Relaxed structures from a DFT study of interstitial N at the coincidence interface of tetragonal WSi2(110) with Ti-terminated TiN(111)

They can include metastable forms and reference structures, such as a clean host or a free molecule. Learned potentials proposed many of the starting structures, and made any amorphous part.

A slab (N28Si48Ti36W24, net moment 5.3 μB), relaxed in r2SCAN with the first 30 atoms held:
136
Lattice="9.0291 0 0 4.4596 7.8509 0 0 0 33.88" pbc="T T F"
N 1.391 0.818 12.52
N 4.408 0.818 12.522
N 7.414 0.821 12.527
N 2.881 3.44 12.522
N 5.901 3.442 12.517
N 8.901 3.417 12.461
N 4.369 6.053 12.527
N 7.361 6.063 12.461
N 10.404 6.063 12.454
Ti 8.886 5.18 13.422
Ti 10.402 2.576 13.632
Ti 7.371 7.783 13.632
Ti 4.413 2.576 13.725
Ti 7.414 2.59 13.675
Ti 5.907 5.179 13.675
Ti 11.871 5.183 13.668
Ti 10.363 7.774 13.668
Ti 13.374 7.792 13.751
Si 8.937 2.497 15.885
Si 11.16 3.834 15.91
Si 6.61 3.855 15.916
Si 6.579 6.549 15.885
Si 11.193 6.523 15.89
Si 8.839 7.822 15.91
W 6.65 1.259 16.034
W 4.373 5.172 16.034
W 8.887 5.18 15.976
W 2.151 1.26 16.056
Si 4.372 2.553 16.194
Si 13.402 7.808 16.215
Ti 4.403 2.57 6.504
Ti 7.402 2.569 6.502
Ti 10.423 2.563 6.503
Ti 5.883 5.178 6.502
Ti 8.899 5.187 6.503
Ti 11.905 5.185 6.502
Ti 7.37 7.808 6.503
Ti 10.382 7.801 6.502
Ti 13.394 7.803 6.501
N 2.901 1.696 7.611
N 5.909 1.693 7.611
N 8.916 1.693 7.607
N 4.384 4.313 7.611
N 7.395 4.311 7.606
N 10.406 4.309 7.604
N 5.869 6.928 7.607
N 8.88 6.931 7.604
N 11.896 6.931 7.609
Ti 1.398 0.821 8.82
Ti 4.409 0.822 8.82
Ti 7.418 0.822 8.826
Ti 2.886 3.438 8.82
Ti 5.894 3.438 8.819
Ti 8.904 3.436 8.802
Ti 4.372 6.055 8.826
Ti 7.379 6.057 8.802
Ti 10.393 6.057 8.802
N 8.891 5.183 10.043
N 4.398 2.567 10.084
N 7.404 2.555 10.063
N 10.417 2.555 10.064
N 5.872 5.187 10.064
N 11.913 5.187 10.065
N 7.36 7.806 10.064
N 10.388 7.808 10.065
N 13.387 7.799 10.071
Ti 2.906 1.699 11.334
Ti 5.899 1.695 11.347
Ti 8.918 1.697 11.312
Ti 4.381 4.303 11.348
Ti 7.373 4.299 11.268
Ti 10.421 4.304 11.269
Ti 5.874 6.928 11.312
Ti 8.883 6.947 11.269
Ti 11.88 6.923 11.316
Si 5.532 0.597 18.246
Si 7.78 1.913 18.245
Si 3.245 4.527 18.246
Si 7.77 4.53 18.206
Si 5.499 5.831 18.245
Si 10.005 5.831 18.203
Si 1.035 0.61 18.312
Si 3.251 1.9 18.304
W 5.529 3.225 18.281
W 10.026 3.22 18.251
W 7.745 7.139 18.25
W 12.244 7.135 18.284
W 2.142 1.254 20.543
W 6.656 1.254 20.532
Si 4.399 2.569 20.544
Si 8.91 2.573 20.527
Si 6.638 3.872 20.54
Si 11.142 3.871 20.523
W 4.371 5.179 20.53
W 8.886 5.179 20.526
Si 6.63 6.487 20.526
Si 11.133 6.487 20.541
Si 8.861 7.786 20.523
Si 13.372 7.791 20.544
Si 1.023 0.603 22.811
Si 5.536 0.603 22.8
Si 3.262 1.905 22.816
Si 7.776 1.907 22.804
W 5.511 3.22 22.798
W 10.032 3.213 22.797
Si 3.252 4.529 22.809
Si 7.768 4.528 22.802
Si 5.488 5.829 22.804
Si 10.003 5.829 22.799
W 7.74 7.144 22.795
W 12.259 7.14 22.796
W 6.657 1.263 25.034
W 8.884 5.17 25.035
W 2.151 1.253 25.066
Si 4.402 2.559 25.092
Si 8.911 2.562 25.095
Si 6.632 3.872 25.097
Si 11.14 3.875 25.09
W 4.361 5.18 25.064
Si 6.619 6.484 25.09
Si 11.135 6.505 25.085
Si 8.865 7.779 25.084
Si 13.382 7.8 25.092
W 5.474 3.204 27.234
W 10.069 3.229 27.233
W 7.742 7.074 27.218
W 12.259 7.209 27.219
Si 1.051 0.594 27.436
Si 5.577 0.602 27.372
Si 3.296 1.658 27.368
Si 7.744 1.946 27.35
Si 7.798 4.487 27.351
Si 3.219 4.775 27.369
Si 5.463 5.838 27.435
Si 9.966 5.83 27.372
N 3.255 3.216 28.136

A slab (N28Si48Ti36W24, net moment 5.3 μB), relaxed in r2SCAN with the first 30 atoms held:
136
Lattice="9.0291 0 0 4.4596 7.8509 0 0 0 33.88" pbc="T T F"
N 1.391 0.818 12.52
N 4.408 0.818 12.522
N 7.414 0.821 12.527
N 2.881 3.44 12.522
N 5.901 3.442 12.517
N 8.901 3.417 12.461
N 4.369 6.053 12.527
N 7.361 6.063 12.461
N 10.404 6.063 12.454
Ti 8.886 5.18 13.422
Ti 10.402 2.576 13.632
Ti 7.371 7.783 13.632
Ti 4.413 2.576 13.725
Ti 7.414 2.59 13.675
Ti 5.907 5.179 13.675
Ti 11.871 5.183 13.668
Ti 10.363 7.774 13.668
Ti 13.374 7.792 13.751
Si 8.937 2.497 15.885
Si 11.16 3.834 15.91
Si 6.61 3.855 15.916
Si 6.579 6.549 15.885
Si 11.193 6.523 15.89
Si 8.839 7.822 15.91
W 6.65 1.259 16.034
W 4.373 5.172 16.034
W 8.887 5.18 15.976
W 2.151 1.26 16.056
Si 4.372 2.553 16.194
Si 13.402 7.808 16.215
Ti 4.402 2.57 6.504
Ti 7.402 2.568 6.503
Ti 10.422 2.564 6.503
Ti 5.883 5.179 6.503
Ti 8.898 5.187 6.504
Ti 11.905 5.185 6.503
Ti 7.37 7.808 6.504
Ti 10.382 7.803 6.503
Ti 13.394 7.803 6.501
N 2.9 1.696 7.611
N 5.909 1.694 7.612
N 8.916 1.693 7.608
N 4.384 4.313 7.612
N 7.394 4.311 7.606
N 10.406 4.31 7.604
N 5.869 6.928 7.608
N 8.88 6.931 7.605
N 11.895 6.931 7.609
Ti 1.398 0.821 8.82
Ti 4.408 0.822 8.82
Ti 7.418 0.823 8.826
Ti 2.886 3.438 8.82
Ti 5.894 3.438 8.82
Ti 8.904 3.436 8.802
Ti 4.372 6.055 8.826
Ti 7.378 6.057 8.802
Ti 10.393 6.057 8.802
N 8.891 5.183 10.043
N 4.398 2.567 10.084
N 7.403 2.555 10.063
N 10.416 2.555 10.064
N 5.871 5.187 10.064
N 11.913 5.187 10.065
N 7.36 7.807 10.064
N 10.388 7.808 10.065
N 13.386 7.799 10.071
Ti 2.906 1.699 11.334
Ti 5.899 1.695 11.348
Ti 8.918 1.697 11.312
Ti 4.381 4.303 11.348
Ti 7.373 4.299 11.268
Ti 10.421 4.304 11.269
Ti 5.874 6.928 11.312
Ti 8.883 6.947 11.27
Ti 11.88 6.922 11.316
Si 5.532 0.598 18.247
Si 7.78 1.913 18.247
Si 3.245 4.527 18.247
Si 7.77 4.53 18.206
Si 5.499 5.831 18.246
Si 10.005 5.831 18.203
Si 1.035 0.61 18.312
Si 3.252 1.9 18.304
W 5.529 3.226 18.28
W 10.026 3.219 18.25
W 7.745 7.14 18.25
W 12.244 7.134 18.281
W 2.143 1.255 20.543
W 6.657 1.254 20.529
Si 4.402 2.569 20.546
Si 8.908 2.572 20.528
Si 6.638 3.871 20.541
Si 11.14 3.871 20.523
W 4.371 5.181 20.531
W 8.885 5.179 20.524
Si 6.632 6.488 20.525
Si 11.132 6.487 20.539
Si 8.864 7.787 20.525
Si 13.371 7.791 20.542
Si 1.019 0.601 22.806
Si 5.542 0.606 22.814
Si 3.264 1.909 22.813
Si 7.769 1.903 22.814
W 5.516 3.217 22.796
W 10.024 3.215 22.794
Si 3.248 4.526 22.804
Si 7.767 4.53 22.804
Si 5.495 5.833 22.804
Si 10.004 5.83 22.797
W 7.747 7.146 22.794
W 12.257 7.14 22.791
W 2.136 1.259 25.038
W 4.371 5.181 25.033
W 8.884 5.186 25.037
W 6.65 1.265 25.077
Si 4.388 2.568 25.097
Si 8.895 2.569 25.091
Si 6.635 3.876 25.096
Si 11.138 3.869 25.098
Si 6.629 6.499 25.097
Si 11.133 6.494 25.08
Si 8.867 7.807 25.091
Si 13.376 7.8 25.081
W 9.972 3.203 27.226
W 12.316 7.043 27.193
W 7.784 7.183 27.226
W 5.516 3.213 27.268
Si 1.078 0.569 27.381
Si 3.171 1.927 27.354
Si 3.297 4.504 27.377
Si 7.793 4.617 27.353
Si 5.489 5.78 27.377
Si 10.007 5.767 27.38
Si 5.646 0.44 27.541
Si 7.863 1.731 27.539
N 6.292 1.88 28.492
